Relaxed structures from a DFT study of an O vacancy near the interface of amorphous ZrO2 on amorphous Al2O3

They can include metastable forms and reference structures, such as a clean host or a free molecule. Learned potentials proposed many of the starting structures, and made any amorphous part.

A periodic cell (Al104O315Zr80), relaxed in HSE06:
499
Lattice="11 11 0 -11 11 0 0 0 23.5601" pbc="T T T"
O 0.711 4.519 0.118
O 0.742 15.538 0.134
Zr 0.005 6.545 0.183
Zr 0.01 17.576 0.209
Zr 0.924 9.535 0.294
O 2.012 11.219 0.312
Zr -6.361 13.241 0.446
Zr 4.7 13.248 0.434
Zr 1.08 20.498 0.397
O -1.386 3.05 0.531
O 3.843 5.396 0.511
O -4.055 7.167 0.536
O 6.978 7.201 0.522
O -8.712 11.158 0.546
O 3.861 16.444 0.518
O -1.366 14.093 0.565
Zr -2.856 12.78 0.79
Zr 8.112 12.755 0.787
O -1.161 8.142 1.003
Zr -3.099 8.86 1.006
Zr 4.404 9.991 1.025
Zr 7.934 8.876 1.068
Zr -6.604 10.014 1.054
O -1.088 19.206 1.06
O 1.283 7.69 1.447
O -2.529 10.917 1.423
O 8.494 10.904 1.395
O 4.293 7.747 1.451
O -6.692 7.783 1.457
O 1.376 18.638 1.452
O -3.59 4.942 1.601
O -3.581 15.975 1.623
O 0.853 1.943 1.655
O 0.949 13.081 1.682
O -4.792 9.776 1.759
O 6.195 9.775 1.761
Zr -5.612 5.777 1.937
Zr 5.371 5.752 1.931
O 4.146 12.022 1.905
O -6.683 12.046 2.001
O -6.007 14.645 2.034
O 4.984 14.632 2.021
O -0.849 5.724 2.088
O -0.804 16.809 2.127
Zr -0.044 3.788 2.162
O 0.448 10.036 2.182
Zr -0.01 14.878 2.235
O 0.583 20.946 2.325
O 6.798 12.555 2.45
O 3.069 9.817 2.562
O -4.061 12.642 2.57
O -7.833 9.839 2.666
Zr 1.966 11.603 2.729
Zr -8.977 11.612 2.772
Zr -0.397 8.175 2.923
O 1.609 4.298 3.028
Zr -0.357 19.127 3.02
O -2.543 8.96 3.082
O 8.415 8.971 3.114
Zr 2.943 7.879 3.224
O 1.59 15.402 3.152
Zr -3.605 10.789 3.335
Zr 2.951 18.889 3.264
Zr -2.675 5.351 3.375
O 3.906 6.1 3.374
O -4.317 6.693 3.367
O 6.644 6.698 3.392
Zr 7.374 10.805 3.426
Zr -2.712 16.346 3.436
O 3.929 17.111 3.388
O -1.497 3.595 3.623
Zr 5.133 13.339 3.597
Zr -5.821 13.359 3.624
O -1.513 14.594 3.616
O 1.199 7.052 3.928
O 1.207 18.145 4.005
O 3.266 12.54 4.095
O -7.728 12.6 4.12
O 9.019 11.748 4.172
O -4.046 14.937 4.233
O 6.971 14.941 4.214
O -1.548 6.983 4.316
O -2.025 11.658 4.281
O 0.941 11.746 4.446
O -1.61 17.988 4.358
O -4.859 9.636 4.491
O 6.047 9.601 4.472
O -10.038 11.748 4.476
Zr 2.684 4.864 4.555
O -6.572 14.886 4.744
O 4.449 14.867 4.727
Zr 2.728 15.953 4.674
O 0.006 9.055 4.783
Zr -3.488 7.974 4.868
Zr 7.472 7.972 4.869
O -0.128 20.011 4.94
O 6.487 12.444 5.044
Zr -2.663 13.484 5.045
Zr 8.329 13.52 5.043
O -7.485 8.409 5.092
O 3.454 8.439 5.06
O -4.569 12.524 5.178
Zr 10.365 10.859 5.515
O 1.733 3.37 5.634
Zr -0.626 10.806 5.556
O -3.438 6.022 5.701
O 8.469 9.675 5.661
O 1.834 14.373 5.669
O -3.446 16.995 5.703
Zr 0.172 7.177 5.765
O -2.372 9.47 5.766
Zr -8.671 12.401 5.987
Zr 2.311 12.376 5.952
Zr -5.118 15.745 6.02
Zr 5.887 15.758 5.992
Zr -0.028 18.156 5.994
O 1.753 5.883 6.105
Zr 4.776 9.455 6.143
Zr -6.185 9.452 6.153
O 1.645 16.91 6.171
O -1.002 1.947 6.274
O -6.843 11.415 6.312
O 4.143 11.423 6.307
O -0.958 12.917 6.281
O -0.745 16.197 6.288
O -0.723 5.468 6.488
O 4.281 5.951 6.53
O 4.17 16.878 6.45
O -4.518 8.308 6.619
O 6.504 8.341 6.644
O -3.221 3.568 6.691
O -3.214 14.487 6.7
O 1.288 10.832 6.754
O -9.73 10.885 6.778
Zr 0.76 4.168 7.239
O -6.058 14.256 7.215
O 4.94 14.265 7.199
Zr 0.758 15.117 7.23
O 1.068 8.053 7.369
O 1.128 19.098 7.412
Zr -5.213 12.377 7.451
Zr 5.705 12.401 7.521
Zr -2.439 16.276 7.528
Zr -2.512 5.381 7.577
Zr 7.808 9.729 7.573
O -1.045 10.444 7.616
O 9.906 10.487 7.58
O -3.196 11.761 7.603
O 7.751 11.844 7.638
Zr 2.943 6.88 7.686
Zr -3.128 9.528 7.664
Zr 2.892 17.892 7.685
O -1.585 18.306 7.66
O 1.627 2.362 7.915
O -2.09 7.535 7.944
O -7.216 8.719 7.943
O 3.743 8.747 7.946
O 5.812 10.342 7.937
O 1.609 13.302 7.913
O -4.572 5.324 7.975
O -5.15 10.323 7.954
O -4.499 16.274 7.991
Zr -1.459 12.58 8.249
Zr -1.448 1.638 8.256
O -0.943 3.742 8.408
Zr 0.758 9.84 8.443
O -0.957 14.728 8.417
Zr 0.733 20.877 8.44
O 1.63 5.45 8.527
O 1.572 16.439 8.544
O -6.993 11.989 8.899
O 4.024 12.002 8.925
Zr -5.835 15.216 9.036
Zr 5.124 15.232 9.033
O -4.807 13.39 9.241
O 6.174 13.423 9.252
O 4.114 17.053 9.438
O 0.013 0.749 9.502
O 4.149 6.057 9.457
O 8.375 9.268 9.472
Zr -6.669 10.032 9.521
O 0.028 11.74 9.523
O -2.376 5.57 9.602
O -2.55 9.496 9.648
Zr 4.32 10.037 9.556
O -2.36 16.581 9.561
O 3.27 3.643 9.767
O -8.799 10.407 9.786
O 2.207 10.424 9.795
Zr -8.695 12.783 9.773
Zr 2.239 12.769 9.79
O 3.248 14.63 9.762
Zr -1.52 18.445 9.894
Zr -1.585 7.505 9.978
O 0.088 8.691 10.031
O 0.072 19.71 10.025
O -2.026 2.201 10.118
O -2.038 13.177 10.111
O -5.198 8.508 10.167
O 5.775 8.518 10.178
O 2.33 7.396 10.293
O 2.306 18.394 10.271
Zr 2.208 5.327 10.479
Zr 2.17 16.324 10.481
Zr -1.362 4.087 10.625
Zr -1.374 15.056 10.614
O 0.864 3.772 10.653
O -5.216 10.958 10.734
O 5.836 10.966 10.704
O 0.859 14.721 10.65
O -0.389 6.095 11.12
Zr -6.504 7.282 11.082
Zr 4.497 7.287 11.108
Zr -5.359 12.901 11.132
Zr 5.579 12.901 11.121
O -5.359 15.048 11.071
O 5.61 15.056 11.073
O -0.345 17.069 11.09
Zr 7.305 9.63 11.183
Zr -3.738 9.673 11.246
Zr -0.781 0.875 11.45
O -7.327 9.108 11.44
O 3.667 9.124 11.457
Zr -0.817 11.847 11.454
O -7.276 12.645 11.465
O 3.674 12.601 11.465
Zr 1.573 19.943 11.542
O -2.605 7.884 11.633
Zr 1.562 8.939 11.568
O -2.536 18.862 11.579
O 1.318 1.46 11.727
O 1.275 12.433 11.764
O 8.256 11.336 11.909
O -2.795 11.392 11.965
O -2.735 4.47 12.147
O -2.726 15.477 12.145
O 3.273 5.914 12.21
O -4.836 6.572 12.216
O 6.191 6.569 12.207
O -0.821 13.732 12.242
O 3.258 16.928 12.197
O -0.791 2.744 12.252
Al -4.454 4.844 12.274
O -0.049 10.104 12.291
Al -4.446 15.838 12.289
O -0.014 21.127 12.271
Al 0.908 3.195 12.364
Al 0.881 14.175 12.374
Al -0.219 6.287 12.88
Al -8.25 12.233 12.911
Al 2.719 12.216 12.931
O 6.467 13.087 12.921
Al -0.209 17.284 12.859
O 1.152 7.462 13.015
O -4.527 13.139 12.96
O 1.151 18.464 13.004
Al -3.469 7.366 13.149
Al -3.421 18.359 13.107
O 0.693 4.794 13.229
O -4.049 9.122 13.213
O 6.989 9.106 13.151
O 0.679 15.783 13.225
O -8.873 10.49 13.408
O 2.108 10.465 13.413
Al 8.118 12.332 13.495
Al -2.878 12.367 13.535
O 2.218 2.898 13.554
O 2.207 13.895 13.554
O -1.892 6.332 13.703
O -1.876 17.334 13.69
Al 2.764 6.586 13.812
O 4.236 11.648 13.833
O -6.742 11.655 13.828
O 9.834 11.754 13.83
Al 2.759 17.598 13.806
O -1.17 11.759 13.858
O -4.373 4.629 14.034
Al -10.669 10.683 14.047
Al -2.586 4.561 14.125
O -7.44 8.2 14.15
O 3.567 8.185 14.139
Al 0.315 10.674 14.061
O -4.357 15.641 14.053
Al -2.571 15.574 14.139
O -2.352 2.823 14.429
Al -7.413 10.03 14.44
Al 3.582 10.015 14.437
Al -5.372 12.547 14.415
Al 5.629 12.52 14.403
O -2.329 13.845 14.46
O 4.399 5.867 14.673
O -3.966 11.49 14.739
O 7.038 11.453 14.697
O 4.386 16.873 14.659
Al 1.514 4.081 14.845
Al 6.863 9.679 14.828
Al 1.523 15.078 14.849
O -4.23 7.313 14.919
O 6.791 7.34 14.9
Al -4.149 9.722 14.87
O 0.844 1.197 15.085
Al -0.785 2.122 15.073
O 0.856 12.189 15.089
Al -0.769 13.121 15.103
Al -6.091 7.54 15.19
Al 4.922 7.54 15.185
O 1.955 5.824 15.254
Al -5.576 15.623 15.315
Al 5.408 15.621 15.291
O 1.951 16.826 15.254
O 5.189 9.5 15.424
O -0.198 9.641 15.403
O -0.186 20.644 15.384
O -0.182 3.83 15.49
O -5.82 9.51 15.459
O 5.23 13.822 15.544
O -0.163 14.831 15.513
O -5.764 13.823 15.583
O -2.783 9.179 15.849
O 8.232 9.175 15.83
O -2.58 5.202 15.967
O -7.932 10.813 15.962
O 3.055 10.78 15.964
O -2.565 16.213 15.98
Al -2.801 7.303 16.079
Al -2.788 18.303 16.079
O 2.374 3.188 16.174
Al -8.828 12.34 16.225
Al 2.181 12.323 16.235
O 2.384 14.177 16.178
O -1.031 7.08 16.388
O -1.016 18.084 16.386
Al 9.32 10.423 16.529
O -1.368 12.223 16.508
O 9.609 12.22 16.475
Al -0.781 5.178 16.61
Al -1.68 10.422 16.552
Al -0.764 16.182 16.627
Al 0.043 8.457 16.692
Al 0.051 19.464 16.675
O -6.682 7.355 16.849
O 4.347 7.372 16.849
Al 2.223 6.236 16.992
Al 2.236 17.246 16.993
O -5.142 15.883 17.07
O 5.831 15.87 17.053
Al -6.665 10.317 17.19
Al 4.34 10.304 17.181
O 1.617 7.913 17.343
Al 5.482 13.424 17.32
O 1.616 18.922 17.339
O 5.268 11.75 17.428
Al -5.495 13.413 17.353
Al -3.381 4.66 17.504
O 0.684 5.505 17.548
O -5.705 11.738 17.506
O 7.23 13.848 17.544
Al -3.357 15.663 17.529
O -3.749 13.849 17.577
O 0.692 16.517 17.572
O -3.656 7.128 17.66
Al 8.494 12.655 17.735
O -3.627 18.134 17.674
O -0.649 9.702 17.825
O -2.985 10.987 17.806
O 8.016 10.974 17.799
Al -2.479 12.658 17.773
O -0.645 20.713 17.805
O -8.559 12.543 17.935
O 2.422 12.535 17.948
Al 2.51 3.381 17.966
Al -5.39 7.622 17.99
Al 5.634 7.623 17.992
Al 2.495 14.377 17.973
O -1.447 4.351 18.102
O 3.164 5.18 18.065
O -1.441 15.356 18.124
O 3.154 16.173 18.072
O -5.479 9.344 18.199
O 5.545 9.35 18.191
O -8.047 10.078 18.402
O 2.967 10.068 18.408
Al 4.869 4.978 18.616
O -6.63 14.167 18.571
O 4.359 14.158 18.569
Al 4.859 15.971 18.61
Al 2.122 8.651 18.879
Al 6.897 10.226 18.887
Al -4.133 10.255 18.877
Al 2.103 19.667 18.875
O 1.132 3.551 19.131
Al 0.109 5.05 19.225
O 1.124 14.552 19.154
O -1.869 2.025 19.306
O -3.406 5.105 19.251
O -5.718 6.571 19.335
O 5.312 6.572 19.341
O -1.839 13.012 19.349
O -3.391 16.099 19.282
Al 0.109 16.065 19.252
Al -2.991 6.946 19.426
Al -0.33 10.355 19.448
Al -8.361 11.524 19.444
Al -0.335 21.379 19.422
Al 2.643 11.514 19.455
Al -2.98 17.936 19.452
O -1.256 6.791 19.614
O -3.343 8.841 19.633
O 7.674 8.83 19.673
O -1.249 17.806 19.67
Al -2.21 3.809 19.753
O 0.66 8.952 19.843
O -10.181 11.638 19.754
O 0.825 11.618 19.78
Al -2.207 14.791 19.791
O 0.644 19.976 19.843
O 1.109 6.204 20.215
O 3.022 7.917 20.185
O 1.098 17.224 20.247
O 3.006 18.937 20.179
O -4.301 11.403 20.3
O 6.678 11.413 20.258
Al 0.942 2.322 20.389
Al 0.936 13.307 20.401
O -5.697 15.417 20.43
O 5.3 15.421 20.418
O -8.301 13.024 20.466
O 2.696 13.021 20.484
Al -0.022 7.512 20.588
O -1.57 10.71 20.611
O 9.416 10.755 20.58
Al -7.072 14.228 20.601
Al 3.923 14.233 20.597
Al -0.012 18.549 20.633
O -0.774 4.193 20.737
O 3.719 10.662 20.75
Al 8.245 12.253 20.693
O -7.303 10.672 20.759
Al -2.702 12.205 20.753
O -0.773 15.196 20.772
Al 2.67 6.317 21.041
O -3.196 13.967 21.039
O 7.793 13.999 20.999
Al 2.677 17.341 21.03
Al 5.75 6.046 21.127
Al -5.262 6.067 21.114
O -3.746 6.983 21.128
O -3.733 17.962 21.158
Al -3.802 8.723 21.327
O 2.952 4.546 21.384
Al 7.217 8.694 21.371
Al -7.08 8.934 21.351
Al 3.937 8.924 21.353
Al -5.757 11.292 21.44
Al 5.252 11.293 21.429
O 2.962 15.575 21.369
O -5.389 9.38 21.625
O 5.638 9.375 21.638
O -5.981 13.224 21.605
O 5.026 13.229 21.597
Al -4.638 14.424 21.825
Al 6.355 14.452 21.792
O 4.37 6.934 21.891
O -6.64 6.965 21.888
O 0.425 2.401 22.11
O 0.431 13.394 22.143
O -0.014 7.953 22.286
Al 9.464 10.59 22.333
O 0.035 19.056 22.338
Al -1.398 10.498 22.405
O -4.597 5.054 22.513
O -2.421 11.991 22.522
O 8.427 11.998 22.475
O -4.58 16.035 22.537
Al -0.685 3.846 22.562
O -2.764 9.308 22.599
O 8.318 9.277 22.61
Al -0.681 14.866 22.594
O 2.011 6.416 22.766
O 2.017 17.442 22.755
O -1.634 5.457 22.957
O 3.156 8.915 23.034
O -1.611 16.497 22.984
O -7.871 8.925 23.052
Al 2.529 15.651 23.144
O -0.002 21.92 23.075
Al 2.495 4.565 23.154
O -5.945 11.344 23.224
O 5.071 11.342 23.214
O 2.863 13.902 23.445
Al 1.27 1.565 23.493
O 2.767 2.791 23.466
Al -3.296 5.664 23.53
Al 3.515 7.12 23.508
Al 1.417 12.847 23.527
O -4.426 13.667 23.492
O 6.595 13.709 23.462
Al -3.287 16.685 23.543
Al 3.519 18.147 23.527
